Relaxed structures: P41212 TeO2(110) on I-42d CuGaSe2(101)

2 cells of TeO2(110) on 3 of CuGaSe2(101), with [1-10] along [11-1]; the film is strained by +1.0% and +0.2% in the plane and −0.1% along its normal. The learned potential PET-MAD placed the film on the substrate, for up to three pairs of terminations. DFT then relaxed up to 6 Å on each side of the interface, with the rest of the substrate held and the rest of the film rigid, and the same atoms of each slab alone.

The interface (30 Cu, 30 Ga, 96 O, 60 Se and 48 Te atoms), relaxed in r2SCAN+rVV10:
264
Lattice="-2.7971 6.1885 0 -13.9858 -6.1885 0 0 0 60.48" pbc="T T F"
Se -12.968 1.667 6.922
Se -7.374 1.667 6.922
Se -1.78 1.667 6.922
Cu -14.066 -5.806 7.613
Cu -11.269 0.382 7.613
Cu -5.675 0.382 7.613
Cu -14.308 -3.24 8.208
Cu -8.714 -3.24 8.208
Cu -5.917 2.949 8.208
Se -15.28 -0.962 8.505
Se -9.686 -0.962 8.505
Se -4.092 -0.962 8.505
Ga -13.901 1.01 9.014
Ga -8.307 1.01 9.014
Ga -2.712 1.01 9.014
Se -12.566 -3.348 9.759
Se -9.768 2.841 9.759
Se -4.174 2.84 9.759
Ga -11.184 -1.436 10.355
Ga -5.59 -1.436 10.355
Ga -2.793 4.752 10.355
Se -12.591 0.419 10.994
Se -6.996 0.419 10.994
Se -1.402 0.419 10.994
Cu -13.991 -3.923 11.597
Cu -11.194 2.265 11.597
Cu -5.6 2.265 11.597
Se -15.363 -2.063 12.221
Se -9.768 -2.063 12.221
Se -6.971 4.126 12.221
Cu -13.986 -0.2 12.845
Cu -8.392 -0.199 12.845
Cu -2.797 -0.199 12.845
Se -12.587 -4.535 13.449
Se -9.79 1.654 13.449
Se -4.196 1.654 13.449
Ga -11.189 -2.662 14.092
Ga -8.392 3.527 14.092
Ga -2.797 3.527 14.092
Se -12.609 -0.798 14.716
Se -7.015 -0.798 14.716
Se -4.217 5.39 14.716
Ga -13.986 -5.124 15.34
Ga -11.189 1.065 15.34
Ga -5.594 1.065 15.34
Se -9.79 -3.251 15.983
Se -6.993 2.938 15.983
Se -1.399 2.938 15.983
Cu -13.986 -1.397 16.587
Cu -8.392 -1.397 16.587
Cu -5.594 4.791 16.587
Se -15.363 0.466 17.211
Se -9.768 0.466 17.211
Se -4.174 0.466 17.211
Cu -11.189 -3.859 17.835
Cu -8.392 2.329 17.835
Cu -2.797 2.329 17.835
Se -12.587 -2.006 18.439
Se -6.993 -2.006 18.439
Se -4.196 4.183 18.439
Ga -11.189 -0.133 19.083
Ga -5.594 -0.133 19.083
Ga -2.797 6.055 19.083
Se -12.609 1.73 19.706
Se -7.014 1.73 19.706
Se -1.42 1.73 19.706
Ga -13.986 -2.595 20.33
Ga -8.392 -2.595 20.33
Ga -5.594 3.593 20.33
Se -15.384 -0.722 20.973
Se -9.79 -0.722 20.973
Se -4.196 -0.722 20.973
Cu -13.986 1.131 21.578
Cu -8.392 1.131 21.578
Cu -2.797 1.131 21.578
Se -12.566 -3.194 22.201
Se -9.768 2.994 22.201
Se -4.174 2.994 22.201
Cu -11.189 -1.331 22.825
Cu -5.594 -1.331 22.825
Cu -2.797 4.858 22.825
Se -12.587 0.523 23.43
Se -6.993 0.523 23.43
Se -1.399 0.523 23.43
Ga -13.986 -3.793 24.073
Ga -11.189 2.396 24.073
Ga -5.594 2.396 24.073
Se -15.406 -1.93 24.697
Se -9.812 -1.93 24.697
Se -7.014 4.259 24.697
Ga -13.986 -0.066 25.32
Ga -8.392 -0.066 25.32
Ga -2.797 -0.066 25.32
Se -12.522 -4.347 25.932
Se -9.816 1.788 25.993
Se -4.213 1.779 25.965
Cu -11.147 -2.475 26.627
Cu -2.77 3.583 26.628
Cu -8.443 3.67 26.55
Se -4.173 5.486 27.125
Se -7.016 -0.661 27.212
Se -12.518 -0.597 27.227
Cu -13.808 -5.199 27.736
Cu -5.619 1.192 27.842
Cu -11.09 1.233 28.013
Se -15.097 -3.215 28.219
Se -7.018 3.055 28.381
Se -9.764 -3.087 28.494
Ga -2.86 -1.231 28.962
Ga -13.923 -1.218 29.109
Ga -8.366 -1.181 29.19
Ga -3.146 2.605 29.261
Se -15.507 0.458 29.747
Se -4.258 0.589 29.73
Se -9.75 0.68 29.958
Ga -11.354 -3.822 30.171
Ga -8.368 2.65 30.368
Se -3.969 4.355 30.575
Se -12.827 -2.099 31.043
Se -6.836 -1.627 30.958
O -10.36 -4.485 31.635
O -7.206 2.548 31.853
O -3.403 -1.037 32.593
Te -12.164 0.54 32.702
Te -2.62 0.731 32.839
Te -5.776 3.262 32.787
Te -9.235 -2.259 32.93
O -11.417 2.169 33.493
O -4.045 1.296 33.888
O -10.768 -2.165 34.024
O -8.016 -1.408 34.035
O -13.429 0.291 34.087
O -1.356 0.414 34.133
O -15.495 -1.757 34.637
O -6.473 3.429 34.562
O -8.723 1.6 34.865
O -12.872 -5.214 35.513
O -12.953 -2.258 35.561
Te -14.375 -0.717 35.591
O -5.835 -1.855 35.677
O -6.116 0.942 35.671
Te -7.57 2.544 35.917
Te -11.184 -2.698 36.036
Te -4.343 0.46 36.019
Te -14.572 -4.684 36.051
Te -7.609 -1.344 36.07
Te -10.757 1.06 36.191
Te -3.771 4.119 36.235
O -8.347 -3.075 36.352
O -10.368 -1.062 36.49
O -3.413 2.046 36.464
O -1.344 -0.083 36.733
O -12.219 0.869 37.395
O -9.326 1.23 37.417
O -5.258 3.859 37.378
O -2.261 4.252 37.371
O -13.994 -4.491 38.006
O -4.756 0.393 38.014
O -11.755 -2.653 38.078
O -7.022 -1.485 38.134
O -14.167 -1.928 39.046
O -14.383 0.914 39.047
O -7.174 1.166 39.046
O -7.39 4.008 39.047
Te -12.877 -3.599 39.261
Te -5.884 -0.504 39.261
Te -15.962 -1.414 39.416
Te -12.591 0.397 39.415
Te -8.969 1.68 39.416
Te -5.598 3.491 39.415
Te -9.376 -2.056 39.595
Te -2.383 1.038 39.595
O -11.797 2.057 39.843
O -4.804 5.151 39.843
O -9.753 0.021 39.854
O -2.761 3.115 39.854
O -10.875 -2.208 40.752
O -7.877 -1.927 40.752
O -3.882 0.887 40.752
O -0.884 1.167 40.752
O -15.422 -1.424 41.458
O -13.136 0.418 41.457
O -8.429 1.671 41.458
O -6.143 3.512 41.457
O -12.768 -5.023 42.42
O -12.984 -2.181 42.42
O -5.775 -1.929 42.42
O -5.991 0.914 42.42
Te -14.275 -0.504 42.634
Te -7.283 2.59 42.634
Te -14.563 -4.508 42.789
Te -11.192 -2.697 42.788
Te -7.571 -1.414 42.789
Te -4.199 0.397 42.788
Te -10.775 1.038 42.969
Te -3.782 4.133 42.969
O -8.355 -3.073 43.227
O -10.399 -1.038 43.217
O -1.362 0.021 43.227
O -3.406 2.057 43.217
O -12.274 0.887 44.125
O -9.275 1.167 44.126
O -5.281 3.981 44.125
O -2.282 4.262 44.126
O -14.023 -4.518 44.831
O -11.737 -2.676 44.831
O -7.03 -1.424 44.831
O -4.744 0.418 44.831
O -14.167 -1.928 45.794
O -14.383 0.914 45.794
O -7.174 1.166 45.794
O -7.39 4.008 45.794
Te -12.877 -3.599 46.008
Te -5.884 -0.504 46.008
Te -15.962 -1.414 46.163
Te -12.591 0.397 46.162
Te -8.969 1.68 46.163
Te -5.598 3.491 46.162
Te -9.376 -2.056 46.343
Te -2.383 1.038 46.343
O -9.753 0.021 46.601
O -11.797 2.057 46.591
O -2.761 3.115 46.601
O -4.804 5.151 46.591
O -10.861 -2.294 47.5
O -7.916 -1.873 47.539
O -3.868 0.8 47.5
O -0.923 1.221 47.539
O -15.383 -1.373 48.193
O -13.122 0.489 48.193
O -8.39 1.722 48.193
O -6.129 3.583 48.193
O -12.763 -4.936 49.139
O -5.77 -1.842 49.139
O -12.98 -2.098 49.184
O -5.988 0.996 49.184
Te -14.263 -0.422 49.407
Te -7.27 2.672 49.407
Te -14.564 -4.463 49.554
Te -11.193 -2.594 49.593
Te -7.571 -1.369 49.554
Te -4.2 0.5 49.593
Te -10.96 1.085 49.686
Te -3.967 4.179 49.686
O -10.358 -0.929 49.821
O -3.366 2.165 49.821
O -8.348 -2.994 50.079
O -1.355 0.1 50.079
O -12.363 0.84 50.828
O -5.37 3.935 50.828
O -9.403 1.201 50.929
O -2.41 4.295 50.929
O -13.88 -4.375 51.63
O -6.888 -1.281 51.63
O -11.714 -2.465 51.676
O -4.721 0.629 51.676
O -14.258 -1.536 52.509
O -7.265 1.559 52.509
Te -13.102 -3.098 52.736
Te -6.109 -0.004 52.736
Te -9.225 1.458 52.832
Te -2.232 4.553 52.832
O -9.243 -0.198 53.537
O -2.25 2.896 53.537

The strained slab of P41212 TeO2(110) alone (96 O and 48 Te atoms), relaxed in r2SCAN+rVV10:
144
Lattice="-2.7971 6.1885 0 -13.9858 -6.1885 0 0 0 34.56" pbc="T T F"
O -11.305 -4.794 6.489
O -4.315 -1.7 6.489
Te -9.113 -2.518 7.347
Te -12.866 0.363 7.262
Te -2.121 0.576 7.347
Te -5.875 3.457 7.261
O -11.528 1.768 7.579
O -4.537 4.863 7.578
O -10.583 -2.239 8.428
O -7.723 -1.919 8.399
O -3.591 0.856 8.427
O -0.731 1.175 8.399
O -13.248 0.458 9.138
O -6.255 3.552 9.138
O -15.435 -1.512 9.198
O -8.443 1.582 9.197
O -12.865 -2.169 9.974
O -5.872 0.925 9.974
O -12.679 -5.056 10.264
O -5.686 -1.961 10.264
Te -14.352 -0.648 10.364
Te -7.36 2.446 10.364
Te -14.468 -4.56 10.488
Te -11.159 -2.71 10.52
Te -7.475 -1.466 10.488
Te -4.167 0.384 10.52
Te -10.703 0.997 10.662
Te -3.71 4.091 10.662
O -8.301 -3.118 10.87
O -10.315 -1.065 10.939
O -1.308 -0.024 10.87
O -3.323 2.029 10.939
O -12.168 0.835 11.853
O -9.253 1.214 11.859
O -5.176 3.929 11.853
O -2.26 4.308 11.859
O -11.762 -2.651 12.511
O -4.769 0.443 12.511
O -14.035 -4.52 12.567
O -7.042 -1.426 12.567
O -14.155 -1.921 13.516
O -14.372 0.921 13.516
O -7.163 1.173 13.516
O -7.379 4.016 13.516
Te -12.866 -3.591 13.73
Te -5.873 -0.497 13.73
Te -15.951 -1.406 13.885
Te -12.579 0.405 13.884
Te -8.958 1.688 13.885
Te -5.587 3.499 13.884
Te -9.365 -2.048 14.065
Te -2.372 1.046 14.065
O -9.742 0.028 14.323
O -11.786 2.064 14.313
O -2.749 3.123 14.323
O -4.793 5.159 14.313
O -10.864 -2.2 15.221
O -7.865 -1.919 15.221
O -3.871 0.894 15.221
O -0.873 1.175 15.221
O -15.41 -1.416 15.927
O -13.124 0.426 15.927
O -8.417 1.678 15.927
O -6.132 3.52 15.927
O -12.757 -5.015 16.889
O -12.973 -2.173 16.89
O -5.764 -1.921 16.889
O -5.98 0.921 16.89
Te -14.264 -0.497 17.104
Te -7.271 2.598 17.104
Te -14.552 -4.501 17.259
Te -11.181 -2.689 17.258
Te -7.56 -1.407 17.259
Te -4.188 0.405 17.258
Te -10.764 1.046 17.438
Te -3.771 4.14 17.438
O -8.344 -3.066 17.697
O -10.388 -1.03 17.686
O -1.351 0.028 17.697
O -3.395 2.064 17.686
O -12.262 0.894 18.595
O -9.264 1.175 18.595
O -5.269 3.989 18.595
O -2.271 4.269 18.595
O -14.012 -4.51 19.301
O -11.726 -2.668 19.3
O -7.019 -1.416 19.301
O -4.733 0.426 19.3
O -14.155 -1.921 20.263
O -14.372 0.921 20.264
O -7.163 1.173 20.263
O -7.379 4.016 20.264
Te -12.866 -3.591 20.477
Te -5.873 -0.497 20.477
Te -15.951 -1.406 20.632
Te -12.579 0.405 20.631
Te -8.958 1.688 20.632
Te -5.587 3.499 20.631
Te -9.365 -2.048 20.812
Te -2.372 1.046 20.812
O -9.742 0.028 21.07
O -11.786 2.064 21.06
O -2.749 3.123 21.07
O -4.793 5.159 21.06
O -10.85 -2.286 21.969
O -7.905 -1.866 22.009
O -3.857 0.808 21.969
O -0.912 1.228 22.009
O -15.372 -1.365 22.662
O -13.11 0.497 22.662
O -8.379 1.729 22.662
O -6.118 3.591 22.662
O -12.752 -4.928 23.608
O -5.759 -1.834 23.608
O -12.969 -2.091 23.653
O -5.976 1.003 23.653
Te -14.252 -0.414 23.876
Te -7.259 2.68 23.876
Te -14.552 -4.455 24.024
Te -7.559 -1.361 24.024
Te -11.182 -2.586 24.062
Te -4.189 0.508 24.062
Te -10.949 1.093 24.155
Te -3.956 4.187 24.155
O -10.347 -0.921 24.291
O -3.354 2.173 24.291
O -8.337 -2.987 24.548
O -1.344 0.108 24.548
O -12.352 0.848 25.297
O -5.359 3.942 25.297
O -9.392 1.209 25.399
O -2.399 4.303 25.399
O -13.869 -4.367 26.1
O -11.703 -2.457 26.145
O -6.876 -1.273 26.1
O -4.71 0.637 26.145
O -14.247 -1.528 26.978
O -7.254 1.567 26.978
Te -13.091 -3.09 27.206
Te -6.098 0.004 27.206
Te -9.214 1.466 27.301
Te -2.221 4.56 27.301
O -9.231 -0.191 28.006
O -2.238 2.904 28.006

The interface (30 Cu, 30 Ga, 96 O, 60 Se and 48 Te atoms), relaxed in r2SCAN+rVV10:
264
Lattice="-2.7971 6.1885 0 -13.9858 -6.1885 0 0 0 60.48" pbc="T T F"
Se -12.968 1.667 6.973
Se -7.374 1.667 6.973
Se -1.78 1.667 6.973
Cu -14.066 -5.806 7.664
Cu -11.269 0.382 7.664
Cu -5.675 0.382 7.664
Cu -14.308 -3.24 8.259
Cu -8.714 -3.24 8.259
Cu -5.917 2.949 8.259
Se -15.28 -0.962 8.556
Se -9.686 -0.962 8.556
Se -4.092 -0.962 8.556
Ga -13.901 1.01 9.065
Ga -8.307 1.01 9.065
Ga -2.712 1.01 9.065
Se -12.566 -3.348 9.81
Se -9.768 2.841 9.81
Se -4.174 2.84 9.81
Ga -11.184 -1.436 10.406
Ga -5.59 -1.436 10.406
Ga -2.793 4.752 10.406
Se -12.591 0.419 11.045
Se -6.996 0.419 11.045
Se -1.402 0.419 11.045
Cu -13.991 -3.923 11.648
Cu -11.194 2.265 11.648
Cu -5.6 2.265 11.648
Se -15.363 -2.063 12.272
Se -9.768 -2.063 12.272
Se -6.971 4.126 12.272
Cu -13.986 -0.2 12.895
Cu -8.392 -0.199 12.895
Cu -2.797 -0.199 12.895
Se -12.587 -4.535 13.5
Se -9.79 1.654 13.5
Se -4.196 1.654 13.5
Ga -11.189 -2.662 14.143
Ga -8.392 3.527 14.143
Ga -2.797 3.527 14.143
Se -12.609 -0.798 14.767
Se -7.015 -0.798 14.767
Se -4.217 5.39 14.767
Ga -13.986 -5.124 15.391
Ga -11.189 1.065 15.391
Ga -5.594 1.065 15.391
Se -9.79 -3.251 16.034
Se -6.993 2.938 16.034
Se -1.399 2.938 16.034
Cu -13.986 -1.397 16.638
Cu -8.392 -1.397 16.638
Cu -5.594 4.791 16.638
Se -15.363 0.466 17.262
Se -9.768 0.466 17.262
Se -4.174 0.466 17.262
Cu -11.189 -3.859 17.886
Cu -8.392 2.329 17.886
Cu -2.797 2.329 17.886
Se -12.587 -2.006 18.49
Se -6.993 -2.006 18.49
Se -4.196 4.183 18.49
Ga -11.189 -0.133 19.133
Ga -5.594 -0.133 19.133
Ga -2.797 6.055 19.133
Se -12.609 1.73 19.757
Se -7.014 1.73 19.757
Se -1.42 1.73 19.757
Ga -13.986 -2.595 20.381
Ga -8.392 -2.595 20.381
Ga -5.594 3.593 20.381
Se -15.384 -0.722 21.024
Se -9.79 -0.722 21.024
Se -4.196 -0.722 21.024
Cu -13.986 1.131 21.628
Cu -8.392 1.131 21.628
Cu -2.797 1.131 21.628
Se -12.566 -3.194 22.252
Se -9.768 2.994 22.252
Se -4.174 2.994 22.252
Cu -11.189 -1.331 22.876
Cu -5.594 -1.331 22.876
Cu -2.797 4.858 22.876
Se -12.587 0.523 23.48
Se -6.993 0.523 23.48
Se -1.399 0.523 23.48
Ga -13.986 -3.793 24.124
Ga -11.189 2.396 24.124
Ga -5.594 2.396 24.124
Se -15.406 -1.93 24.747
Se -9.812 -1.93 24.747
Se -7.014 4.259 24.747
Ga -13.986 -0.066 25.371
Ga -8.392 -0.066 25.371
Ga -2.797 -0.066 25.371
Se -12.607 -4.399 26.028
Se -9.793 1.796 26.015
Se -4.16 1.816 26.006
Cu -11.219 -2.532 26.615
Cu -8.354 3.617 26.676
Cu -2.76 3.668 26.667
Se -6.962 -0.671 27.185
Se -4.152 5.539 27.246
Se -12.602 -0.675 27.252
Cu -5.416 1.038 27.89
Cu -11.151 1.126 27.887
Cu -13.963 -4.975 27.961
Se -6.777 2.984 28.349
Se -9.749 -3.16 28.403
Se -1.399 3.056 28.55
Ga -8.444 -1.171 29.024
Ga -13.991 -1.231 29.185
Ga -5.521 4.97 29.179
Ga -8.773 2.616 29.501
Ga -11.608 -3.539 29.823
Se -9.886 0.57 29.839
Se -4.227 0.503 29.876
Se -15.469 0.56 29.89
Ga -2.881 2.423 30.395
Se -6.839 -1.75 30.665
Se -12.553 -1.798 31.015
Se -4.32 4.194 31.067
O -2.009 2.05 32.024
O -8.155 -0.013 32.967
Te -2.054 0.549 33.147
Te -8.653 -1.789 33.213
Te -15.707 -0.904 33.17
Te -8.762 2.011 33.268
O -14.134 -5.528 33.404
O -6.948 -2.345 33.76
O -14.257 -0.399 34.187
O -7.285 2.35 34.329
O -2.72 4.278 34.347
O -10.08 1.296 34.362
O -2.501 1.468 34.749
O -11.699 -3.459 34.997
O -9.368 -1.569 34.985
O -4.668 -0.455 34.969
O -11.871 -0.776 35.812
O -4.939 5.147 35.791
O -4.882 2.203 35.866
Te -3.664 0.51 36.12
O -12.081 2.031 36.051
Te -10.666 -2.539 36.161
Te -13.607 -0.241 36.296
Te -6.639 2.755 36.305
Te -10.326 1.458 36.438
Te -3.266 4.548 36.415
Te -13.975 -4.003 36.468
Te -6.985 -0.95 36.504
O -16.383 0.028 36.566
O -9.42 3.121 36.605
O -14.338 -1.958 36.656
O -7.388 1.107 36.821
O -12.533 -3.855 37.683
O -8.425 -1.175 37.708
O -5.508 -0.775 37.686
O -1.438 1.966 37.669
O -13.02 -0.265 38.336
O -6.037 2.826 38.366
O -3.848 4.777 38.417
O -10.797 1.679 38.478
O -10.433 -3.852 39.365
O -10.649 -1.01 39.365
O -3.44 -0.758 39.365
O -3.656 2.084 39.365
Te -11.94 0.667 39.579
Te -4.947 3.761 39.579
Te -12.228 -3.338 39.734
Te -8.857 -1.526 39.733
Te -5.235 -0.243 39.734
Te -1.864 1.568 39.733
Te -15.432 -0.885 39.914
Te -8.439 2.209 39.914
O -13.012 -4.997 40.172
O -15.056 -2.961 40.162
O -6.019 -1.903 40.172
O -8.063 0.133 40.162
O -13.933 -0.756 41.071
O -9.938 2.057 41.07
O -6.94 2.338 41.071
O -2.945 5.152 41.07
O -11.688 -3.347 41.776
O -9.402 -1.505 41.776
O -4.695 -0.253 41.776
O -2.409 1.589 41.776
O -11.831 -0.758 42.739
O -12.047 2.084 42.739
O -4.838 2.337 42.739
O -5.054 5.179 42.739
Te -10.541 -2.428 42.953
Te -3.548 0.666 42.953
Te -13.627 -0.243 43.108
Te -10.255 1.568 43.107
Te -6.634 2.851 43.108
Te -3.262 4.662 43.107
Te -14.034 -3.979 43.288
Te -7.041 -0.885 43.288
O -14.411 -1.903 43.546
O -16.455 0.133 43.536
O -7.418 1.191 43.546
O -9.462 3.227 43.536
O -12.534 -3.85 44.444
O -8.54 -1.037 44.444
O -5.541 -0.756 44.444
O -1.547 2.057 44.444
O -13.086 -0.253 45.15
O -10.8 1.589 45.149
O -6.093 2.841 45.15
O -3.807 4.683 45.149
O -10.433 -3.852 46.112
O -10.649 -1.01 46.113
O -3.44 -0.758 46.112
O -3.656 2.084 46.113
Te -11.94 0.667 46.327
Te -4.947 3.761 46.327
Te -12.228 -3.338 46.482
Te -8.857 -1.526 46.481
Te -5.235 -0.243 46.482
Te -1.864 1.568 46.481
Te -15.432 -0.885 46.661
Te -8.439 2.209 46.661
O -13.012 -4.997 46.92
O -15.056 -2.961 46.909
O -6.019 -1.903 46.92
O -8.063 0.133 46.909
O -13.902 -0.692 47.765
O -6.909 2.402 47.765
O -9.854 2.022 47.908
O -2.861 5.116 47.908
O -11.682 -3.277 48.515
O -9.427 -1.402 48.532
O -4.689 -0.183 48.515
O -2.434 1.692 48.532
O -9.264 -4.039 49.398
O -2.271 -0.945 49.398
Te -10.518 -2.402 49.737
O -11.917 -0.726 49.675
Te -3.525 0.692 49.737
O -4.924 2.368 49.675
Te -13.752 -0.281 49.837
Te -6.759 2.813 49.837
Te -10.331 1.555 49.944
Te -3.338 4.649 49.944
Te -14.238 -4.037 50.038
Te -7.245 -0.943 50.038
O -14.564 -1.957 50.135
O -7.571 1.137 50.135
O -16.54 0.097 50.449
O -9.547 3.191 50.449
O -8.642 -1.084 51.191
O -1.649 2.01 51.191
O -12.608 -3.711 51.256
O -5.615 -0.616 51.256
O -11.185 1.365 51.947
O -4.192 4.459 51.947
O -13.676 -0.223 51.961
O -6.683 2.872 51.961
O -11.463 -1.523 52.809
O -4.47 1.571 52.809
Te -12.385 -3.149 53.069
Te -5.392 -0.054 53.069
Te -12.324 0.432 53.074
Te -5.331 3.526 53.074
O -10.835 -4.095 53.497
O -3.842 -1.001 53.497

The strained slab of P41212 TeO2(110) alone (96 O and 48 Te atoms), relaxed in r2SCAN+rVV10:
144
Lattice="-2.7971 6.1885 0 -13.9858 -6.1885 0 0 0 34.56" pbc="T T F"
O -8.565 0.002 6.916
O -1.572 3.097 6.916
Te -8.841 -1.778 7.345
Te -1.848 1.317 7.345
Te -15.907 -1.004 7.355
Te -8.914 2.091 7.355
O -14.017 -5.256 7.592
O -7.024 -2.162 7.592
O -14.459 -0.76 8.464
O -10.292 1.526 8.467
O -7.465 2.335 8.464
O -3.3 4.619 8.467
O -9.402 -1.567 9.15
O -11.721 -3.474 9.155
O -4.728 -0.38 9.156
O -2.409 1.527 9.15
O -11.969 -0.808 9.959
O -4.977 2.286 9.96
Te -10.737 -2.548 10.347
Te -3.744 0.546 10.347
O -12.182 2.027 10.302
O -5.189 5.122 10.302
Te -13.698 -0.291 10.478
Te -6.705 2.803 10.478
Te -10.4 1.495 10.586
Te -3.407 4.589 10.586
Te -14.036 -3.992 10.677
Te -7.043 -0.898 10.677
O -16.506 0.058 10.746
O -9.513 3.153 10.746
O -14.417 -1.964 10.999
O -7.424 1.13 10.999
O -12.554 -3.87 11.861
O -8.48 -1.144 11.879
O -5.562 -0.776 11.861
O -1.487 1.95 11.879
O -13.043 -0.25 12.501
O -6.05 2.844 12.501
O -10.798 1.653 12.644
O -3.805 4.747 12.644
O -10.459 -3.855 13.541
O -10.675 -1.013 13.542
O -3.466 -0.761 13.541
O -3.682 2.081 13.542
Te -11.966 0.664 13.755
Te -4.973 3.758 13.755
Te -12.254 -3.341 13.91
Te -8.883 -1.529 13.91
Te -5.261 -0.246 13.91
Te -1.89 1.565 13.91
Te -15.459 -0.888 14.09
Te -8.466 2.206 14.09
O -13.039 -5 14.349
O -15.083 -2.964 14.338
O -6.046 -1.906 14.349
O -8.09 0.13 14.338
O -13.959 -0.759 15.247
O -9.964 2.054 15.247
O -6.966 2.335 15.247
O -2.971 5.149 15.247
O -11.714 -3.35 15.953
O -9.428 -1.508 15.952
O -4.721 -0.256 15.953
O -2.435 1.586 15.952
O -11.857 -0.761 16.915
O -12.074 2.081 16.915
O -4.865 2.333 16.915
O -5.081 5.176 16.915
Te -10.568 -2.431 17.129
Te -3.575 0.663 17.129
Te -13.653 -0.247 17.284
Te -10.281 1.565 17.283
Te -6.66 2.848 17.284
Te -3.289 4.659 17.283
Te -14.06 -3.982 17.464
Te -7.067 -0.888 17.464
O -14.437 -1.906 17.722
O -16.481 0.13 17.712
O -7.444 1.188 17.722
O -9.488 3.224 17.712
O -12.56 -3.853 18.62
O -8.566 -1.04 18.62
O -5.567 -0.759 18.62
O -1.573 2.054 18.62
O -13.112 -0.256 19.326
O -10.827 1.586 19.326
O -6.12 2.838 19.326
O -3.834 4.68 19.326
O -10.459 -3.855 20.289
O -10.675 -1.013 20.289
O -3.466 -0.761 20.289
O -3.682 2.081 20.289
Te -11.966 0.664 20.503
Te -4.973 3.758 20.503
Te -12.254 -3.341 20.658
Te -8.883 -1.529 20.657
Te -5.261 -0.246 20.658
Te -1.89 1.565 20.657
Te -15.459 -0.888 20.838
Te -8.466 2.206 20.838
O -13.039 -5 21.096
O -15.083 -2.964 21.085
O -6.046 -1.906 21.096
O -8.09 0.13 21.085
O -13.928 -0.695 21.942
O -6.936 2.399 21.942
O -9.88 2.019 22.084
O -2.887 5.113 22.084
O -11.708 -3.28 22.691
O -9.454 -1.405 22.708
O -4.715 -0.186 22.691
O -2.461 1.689 22.708
O -9.29 -4.042 23.574
O -2.297 -0.948 23.574
Te -10.544 -2.405 23.913
O -11.943 -0.729 23.852
Te -3.551 0.689 23.913
O -4.95 2.365 23.852
Te -13.778 -0.284 24.014
Te -6.785 2.81 24.014
Te -10.358 1.552 24.12
Te -3.365 4.646 24.12
Te -14.264 -4.04 24.214
Te -7.271 -0.946 24.214
O -14.59 -1.96 24.311
O -7.597 1.134 24.311
O -16.566 0.094 24.626
O -9.573 3.188 24.626
O -12.634 -3.713 25.432
O -8.668 -1.087 25.367
O -5.641 -0.619 25.432
O -1.675 2.007 25.367
O -13.702 -0.226 26.137
O -11.211 1.362 26.124
O -6.709 2.868 26.137
O -4.218 4.456 26.124
O -11.489 -1.526 26.985
O -4.496 1.568 26.985
Te -12.411 -3.152 27.245
Te -5.418 -0.057 27.245
Te -12.35 0.428 27.25
Te -5.357 3.523 27.25
O -10.861 -4.098 27.674
O -3.868 -1.004 27.674
